Relaxed point defects in LaMg2Si2 (P4/mmm)

Each is one defect in a periodic cell, named by the atoms that it adds and removes. Nearby atoms may have rearranged, and its site needn't be the most stable one. Unless it was free, the lattice is the bulk crystal's, which may come from another functional.

One La vacancy (La9Mg20Si20), relaxed in r2SCAN:
49
Lattice="4.3195 8.6389 -5.8204 4.3195 8.6389 5.8204 8.6389 -4.3195 5.8204" pbc="T T T"
Mg 4.321 6.498 -2.965
Mg 6.46 8.64 -2.965
Mg 2.16 4.319 -2.91
Si 6.468 6.488 -1.156
Si 6.47 10.787 -1.156
Si 2.184 2.191 -1.149
Si 10.768 6.503 -1.149
La 4.333 4.342 0
La 8.671 4.318 0
La 4.319 8.639 0
La 8.617 8.652 0
La 8.64 12.99 0
Si 2.184 2.191 1.149
Si 10.768 6.503 1.149
Si 6.479 2.16 1.156
Si 6.468 6.488 1.156
Si 6.47 10.787 1.156
Si 10.799 10.799 1.156
Mg 4.319 -2.16 2.91
Mg 6.474 -0.005 2.916
Mg 4.314 2.165 2.905
Mg 8.644 2.154 2.905
Mg 2.16 4.319 2.91
Mg 6.485 4.325 2.916
Mg 10.817 4.318 2.856
Mg 8.639 6.479 2.91
Mg 12.957 6.46 2.856
Mg 10.793 8.634 2.905
Mg 8.634 10.804 2.916
Mg 12.964 10.793 2.916
Mg 10.804 12.964 2.905
Mg 4.321 6.498 2.965
Mg 6.46 8.64 2.965
Si 6.479 2.16 4.665
Si 10.808 2.171 4.664
Si 6.51 6.455 4.672
Si 10.81 6.47 4.664
Si 10.799 10.799 4.665
Si 15.094 10.768 4.672
La 8.638 -0.032 5.82
La 8.661 4.306 5.82
La 8.607 8.64 5.82
La 12.945 8.617 5.82
Si 10.808 2.171 6.977
Si 6.51 6.455 6.969
Si 10.81 6.47 6.977
Si 15.094 10.768 6.969
Mg 10.817 4.318 8.785
Mg 12.957 6.46 8.785

One Mg vacancy (La10Mg19Si20), relaxed in r2SCAN:
49
Lattice="4.3195 8.6389 -5.8204 4.3195 8.6389 5.8204 8.6389 -4.3195 5.8204" pbc="T T T"
Mg 4.319 6.451 -2.91
Mg 8.611 6.522 -2.91
Mg 6.332 8.722 -2.91
Si 6.471 6.491 -1.159
Si 10.777 6.481 -1.164
Si 6.446 10.794 -1.138
La 4.312 4.31 0.009
La 8.647 4.329 0.009
La 8.639 8.639 0
La 8.631 12.949 -0.009
Si 2.126 2.155 1.138
Si 10.832 6.484 1.138
Si 6.484 2.16 1.155
Si 10.803 2.176 1.157
Si 6.475 6.479 1.155
Si 6.501 10.796 1.164
Si 10.807 10.787 1.159
Mg 6.486 0.009 2.91
Mg 4.29 2.16 2.91
Mg 8.664 2.202 2.91
Mg 6.479 4.319 2.91
Mg 10.94 4.406 2.91
Mg 4.294 6.437 2.91
Mg 8.668 6.479 2.91
Mg 6.472 8.63 2.91
Mg 10.946 8.556 2.91
Mg 14.976 8.552 2.91
Mg 8.667 10.756 2.91
Mg 12.959 10.827 2.91
Mg 6.489 12.954 2.91
Mg 10.799 12.958 2.91
Si 6.484 2.16 4.665
Si 10.803 2.176 4.664
Si 6.475 6.479 4.665
Si 10.832 6.484 4.682
Si 6.501 10.796 4.656
Si 10.807 10.787 4.662
Si 15.114 10.783 4.664
La 8.64 -0.016 5.793
La 8.647 4.329 5.812
La 12.957 4.336 5.847
La 8.639 8.639 5.82
La 12.96 8.622 5.847
Si 10.794 2.144 6.977
Si 6.471 6.491 6.979
Si 10.777 6.481 6.984
Mg 10.788 4.324 8.731
Mg 12.958 6.479 8.731
La 12.957 4.336 11.614

One Si vacancy (La10Mg20Si19), relaxed in r2SCAN:
49
Lattice="4.3195 8.6389 -5.8204 4.3195 8.6389 5.8204 8.6389 -4.3195 5.8204" pbc="T T T"
Mg 2.156 4.289 -2.871
Mg 4.312 6.471 -2.915
Mg 6.476 8.618 -2.883
Si 6.474 6.474 -1.159
Si 10.786 6.484 -1.161
Si 6.479 10.799 -1.219
Si 2.16 2.16 -0.904
La 4.349 4.339 -0.042
La 8.639 4.319 -0.001
La 4.327 8.647 0.012
La 8.631 8.646 0.012
La 8.632 12.95 0.012
Si 6.479 10.799 1.14
Si 6.445 2.155 1.152
Si 6.489 6.49 1.163
Si 10.833 6.484 1.152
Si 10.788 10.808 1.163
Mg 6.487 -0.008 2.906
Mg 4.34 2.157 2.937
Mg 8.633 2.152 2.907
Mg 6.484 4.32 2.905
Mg 10.794 4.319 2.905
Mg 4.327 6.487 2.906
Mg 8.645 6.487 2.907
Mg 12.938 6.482 2.937
Mg 10.791 8.647 2.906
Mg 6.482 8.67 2.95
Mg 15.121 8.66 2.937
Mg 8.608 10.802 2.95
Mg 12.958 10.803 2.905
Mg 10.791 12.965 2.907
Si 6.485 2.155 4.661
Si 10.804 2.173 4.659
Si 6.474 6.466 4.659
Si 10.793 6.484 4.661
Si 10.812 10.794 4.659
Si 15.123 10.804 4.661
La 8.619 0.03 5.778
La 8.639 4.319 5.82
La 8.659 8.609 5.778
La 12.966 8.632 5.832
Si 10.804 2.126 6.973
Si 6.474 6.513 6.973
Si 10.809 6.47 6.984
Si 15.108 10.788 6.984
Mg 10.806 4.313 8.728
Mg 8.639 6.474 8.725
Mg 12.989 6.476 8.77
La 12.929 4.3 11.598
